Relaxed structures: P21/c As2Se3(010) on R-3m BaTiF6(01-12)

2 cells of As2Se3(010) on 3 of BaTiF6(01-12), with [100] along [2-201]; the film is strained by +4.2% and −1.4% in the plane and −0.4% along its normal. The learned potential PET-MAD placed the film on the substrate, for up to three pairs of terminations. DFT then relaxed up to 6 Å on each side of the interface, with the rest of the substrate held and the rest of the film rigid, and the same atoms of each slab alone.

The interface (40 As, 18 Ba, 108 F, 60 Se and 18 Ti atoms), relaxed in r2SCAN+rVV10:
244
Lattice="4.8692 7.3458 0 -9.7385 7.3458 0 0 0 57.6" pbc="T T F"
F -6.639 7.351 6.89
F -1.77 7.351 6.89
F 3.099 7.351 6.89
F 0.161 1.454 7.986
F -4.71 5.893 7.986
F 0.159 5.893 7.986
F -4.708 8.8 7.986
F 0.161 8.8 7.986
F -4.71 13.238 7.986
Ti -5.784 7.346 8.451
Ti -0.915 7.346 8.451
Ti 3.955 7.346 8.451
Ba -3.323 3.671 8.8
Ba 1.547 3.671 8.8
Ba -3.323 11.016 8.8
F -7.019 6.064 9.198
F -2.15 6.064 9.198
F 2.719 6.064 9.198
F -7.02 8.627 9.197
F -2.151 8.627 9.197
F 2.718 8.627 9.197
F -0.953 3.671 10.005
F -5.822 11.017 10.005
F -0.953 11.017 10.005
F -5.032 7.35 10.224
F -0.162 7.35 10.224
F 4.707 7.35 10.224
F 0.954 2.392 11.151
F -3.918 4.954 11.15
F 0.951 4.954 11.15
F -3.915 9.738 11.151
F 0.954 9.738 11.151
F -3.918 12.3 11.15
Ba -7.541 7.346 11.633
Ba -2.671 7.346 11.633
Ba 2.198 7.346 11.633
Ti -0.257 3.672 11.78
Ti -5.126 11.018 11.78
Ti -0.257 11.018 11.78
F -1.462 2.387 12.35
F -6.334 4.955 12.348
F -1.465 4.955 12.348
F -6.332 9.733 12.35
F -1.462 9.733 12.35
F -6.334 12.301 12.348
F -5.195 7.346 13.16
F -0.326 7.346 13.16
F 4.543 7.346 13.16
F -4.376 3.673 13.473
F 0.493 3.673 13.473
F -4.376 11.019 13.473
F -3.244 6.052 14.261
F 1.625 6.052 14.261
F -8.113 8.639 14.261
F -3.244 8.639 14.261
F 1.625 8.639 14.261
F -3.244 13.398 14.261
Ba -2.015 3.673 14.879
Ti -9.319 7.346 14.879
Ti -4.45 7.346 14.879
Ti 0.419 7.346 14.879
Ba -6.885 11.019 14.879
Ba -2.015 11.019 14.879
F -0.787 1.294 15.497
F -5.656 6.052 15.497
F -0.787 6.052 15.497
F -5.656 8.639 15.497
F -0.787 8.639 15.497
F -5.656 13.398 15.497
F -4.524 3.673 16.285
F 0.346 3.673 16.285
F -4.524 11.019 16.285
F -8.574 7.346 16.598
F -3.704 7.346 16.598
F 1.165 7.346 16.598
F -2.572 2.379 17.386
F -2.572 4.967 17.386
F 2.297 4.967 17.386
F -7.441 9.725 17.386
F -2.572 9.725 17.386
F -2.572 12.312 17.386
Ti -3.778 3.673 18.005
Ti 1.091 3.673 18.005
Ba -6.213 7.346 18.005
Ba -1.343 7.346 18.005
Ba 3.526 7.346 18.005
Ti -3.778 11.019 18.005
F -0.115 2.379 18.623
F -4.984 4.967 18.623
F -0.115 4.967 18.623
F -4.984 9.725 18.623
F -0.115 9.725 18.623
F -4.984 12.312 18.623
F -8.721 7.346 19.411
F -3.852 7.346 19.411
F 1.017 7.346 19.411
F -3.033 3.673 19.724
F 1.836 3.673 19.724
F -3.033 11.019 19.724
F -1.918 6.044 20.543
F 2.954 6.048 20.52
F -6.801 6.059 20.549
F -1.884 8.608 20.538
F 2.988 8.619 20.532
F -6.779 8.623 20.561
Ti -8.002 7.348 21.122
Ti -3.114 7.344 21.114
Ti 1.771 7.344 21.106
Ba -0.684 3.675 21.242
Ba -5.557 11.02 21.192
Ba -0.666 11.029 21.159
F -4.356 6.086 21.714
F 0.521 6.096 21.736
F -4.299 8.644 21.734
F 0.588 8.649 21.72
F -4.376 13.441 21.73
F 0.542 1.293 21.765
F -3.178 11.089 22.521
F -3.187 3.702 22.635
F 1.695 3.723 22.558
F -7.328 7.311 22.907
F -2.445 7.299 22.895
F 2.456 7.334 22.884
F -1.241 9.701 23.435
F -6.038 4.932 23.577
F -6.108 9.726 23.56
F -6.039 12.288 23.627
F -1.246 2.389 23.724
F -1.205 4.94 23.69
Ba -4.967 7.356 24.106
Ba -0.075 7.367 24.062
Ba 4.813 7.319 24.155
Ti 2.429 3.673 24.332
Ti -2.422 10.999 24.26
Ti -2.483 3.689 24.406
F -3.542 9.579 24.696
F 1.322 2.249 24.78
F 1.364 5.125 24.816
F -3.547 5.151 24.872
F 1.288 9.604 24.874
F -3.434 12.425 24.875
F -1.419 10.79 25.741
F -6.406 10.963 25.873
F -1.662 3.736 26.019
Se -5.449 5.929 27.577
Se -0.023 1.918 27.834
Se -3.107 9.716 27.775
Se 2.391 5.702 27.875
As -3.203 6.27 28.449
As -0.818 9.979 28.507
As -0.509 4.197 28.572
Se -3.963 13.366 28.648
As 1.895 7.931 28.694
Se -6.369 9.686 28.805
Se -2.713 4.163 29.606
As -6.612 6.104 29.67
Se -0.324 7.864 29.688
As 0.478 0.757 29.868
As 2.888 4.452 29.898
As -4.183 9.674 29.89
Se -3.758 7.367 30.515
Se -1.253 11.228 30.523
Se 0.606 4.163 30.698
Se 3.085 7.891 30.77
Se -6.315 9.21 32.564
Se -3.88 12.883 32.564
Se -1.928 5.85 32.862
Se 0.507 9.523 32.862
As -8.562 8.896 33.458
As -6.127 12.569 33.458
As -1.502 3.598 33.649
As 0.932 7.271 33.649
Se -5.372 5.472 33.654
Se -2.937 9.145 33.654
Se 0.713 3.635 34.672
Se 3.148 7.307 34.672
As -5.154 9.107 34.678
As -2.72 12.78 34.678
As -2.484 7.06 34.872
As -0.049 10.733 34.872
Se -8.006 7.685 35.466
Se -5.571 11.358 35.466
Se -2.667 3.695 35.761
Se -0.232 7.368 35.761
Se -5.445 5.97 37.537
Se -3.011 9.643 37.537
Se -0.088 1.995 37.834
Se 2.346 5.668 37.834
As -3.199 6.287 38.424
As -0.765 9.96 38.424
As -0.517 4.248 38.617
As 1.918 7.921 38.617
Se -6.389 9.715 38.624
Se -3.954 13.388 38.624
Se -2.734 4.208 39.641
As -6.605 6.083 39.65
Se -0.3 7.88 39.641
As -4.17 9.756 39.65
As 0.464 0.777 39.842
As 2.899 4.45 39.842
Se -3.749 7.503 40.435
Se -1.314 11.176 40.435
Se 0.651 4.135 40.727
Se 3.086 7.808 40.727
Se -6.315 9.21 42.51
Se -3.88 12.883 42.51
Se -1.928 5.85 42.807
Se 0.507 9.523 42.807
As -8.562 8.896 43.404
As -6.127 12.569 43.404
As -1.502 3.598 43.595
Se -5.372 5.472 43.6
As 0.932 7.271 43.595
Se -2.937 9.145 43.6
Se 0.713 3.635 44.617
Se 3.148 7.307 44.617
As -5.154 9.107 44.623
As -2.72 12.78 44.623
As -2.484 7.06 44.818
As -0.049 10.733 44.818
Se -8.006 7.685 45.412
Se -5.571 11.358 45.412
Se -2.667 3.695 45.706
Se -0.232 7.368 45.706
Se -5.313 6.018 47.551
Se -2.878 9.691 47.551
Se 0.06 2.02 47.761
Se 2.495 5.693 47.761
As -3.055 6.32 48.437
As -0.62 9.993 48.437
As -0.379 4.278 48.561
As 2.055 7.951 48.561
Se -6.246 9.722 48.646
Se -3.811 13.395 48.646
Se -2.59 4.228 49.6
As -6.462 6.092 49.65
Se -0.155 7.901 49.6
As -4.027 9.765 49.65
As -9.156 8.181 49.786
As -6.722 11.854 49.786
Se -3.595 7.51 50.454
Se -1.16 11.183 50.454
Se 0.771 4.189 50.649
Se 3.205 7.862 50.649

The strained slab of P21/c As2Se3(010) alone (40 As and 60 Se atoms), relaxed in r2SCAN+rVV10:
100
Lattice="4.8692 7.3458 0 -9.7385 7.3458 0 0 0 38.4" pbc="T T F"
Se -5.439 6.031 7.692
Se -3.004 9.704 7.692
Se -0.022 1.982 7.906
Se 2.413 5.655 7.905
As -3.191 6.309 8.539
As -0.757 9.982 8.54
As -0.501 4.233 8.7
As 1.934 7.905 8.7
Se -6.35 9.721 8.74
Se -3.915 13.394 8.74
Se -2.71 4.198 9.72
Se -0.275 7.871 9.72
As -6.581 6.091 9.788
As -4.146 9.764 9.788
As 0.487 0.78 9.923
As 2.922 4.453 9.923
Se -3.697 7.505 10.563
Se -1.262 11.178 10.563
Se 0.654 4.19 10.791
Se 3.089 7.863 10.791
Se -6.421 9.181 12.628
Se -3.986 12.854 12.628
Se -2.034 5.822 12.926
Se 0.4 9.495 12.926
As -8.668 8.868 13.522
As -6.233 12.541 13.522
As -1.609 3.57 13.714
Se -5.478 5.444 13.718
As 0.826 7.242 13.714
Se -3.044 9.117 13.718
Se 0.607 3.606 14.736
Se 3.041 7.279 14.736
As -5.261 9.079 14.742
As -2.826 12.752 14.742
As -2.59 7.032 14.936
As -0.155 10.705 14.936
Se -8.112 7.657 15.53
Se -5.678 11.33 15.53
Se -2.773 3.667 15.825
Se -0.339 7.34 15.825
Se -5.552 5.942 17.601
Se -3.117 9.615 17.601
Se -0.195 1.967 17.899
Se 2.24 5.639 17.899
As -3.306 6.259 18.488
As -0.871 9.932 18.488
As -0.623 4.22 18.681
As 1.811 7.893 18.681
Se -6.495 9.687 18.689
Se -4.061 13.36 18.689
Se -2.841 4.179 19.705
As -6.711 6.055 19.714
Se -0.406 7.852 19.705
As -4.277 9.728 19.714
As 0.358 0.749 19.907
As 2.793 4.422 19.907
Se -3.855 7.475 20.499
Se -1.421 11.148 20.499
Se 0.545 4.107 20.791
Se 2.979 7.78 20.791
Se -6.421 9.181 22.574
Se -3.986 12.854 22.574
Se -2.034 5.822 22.872
Se 0.4 9.495 22.872
As -8.668 8.868 23.468
As -6.233 12.541 23.468
As -1.609 3.57 23.659
Se -5.478 5.444 23.664
As 0.826 7.242 23.659
Se -3.044 9.117 23.664
Se 0.607 3.606 24.681
Se 3.041 7.279 24.681
As -5.261 9.079 24.688
As -2.826 12.752 24.688
As -2.59 7.032 24.882
As -0.155 10.705 24.882
Se -8.112 7.657 25.476
Se -5.678 11.33 25.476
Se -2.773 3.667 25.771
Se -0.339 7.34 25.771
Se -5.419 5.99 27.616
Se -2.985 9.662 27.616
Se -0.046 1.992 27.826
Se 2.389 5.665 27.826
As -3.161 6.292 28.501
As -0.726 9.965 28.501
As -0.485 4.25 28.625
As 1.949 7.923 28.625
Se -6.352 9.694 28.71
Se -3.917 13.367 28.71
Se -2.696 4.2 29.664
As -6.569 6.064 29.714
Se -0.262 7.873 29.664
As -4.134 9.737 29.714
As 0.476 0.808 29.85
As 2.91 4.48 29.85
Se -3.701 7.482 30.519
Se -1.267 11.155 30.519
Se 0.664 4.161 30.713
Se 3.099 7.834 30.713
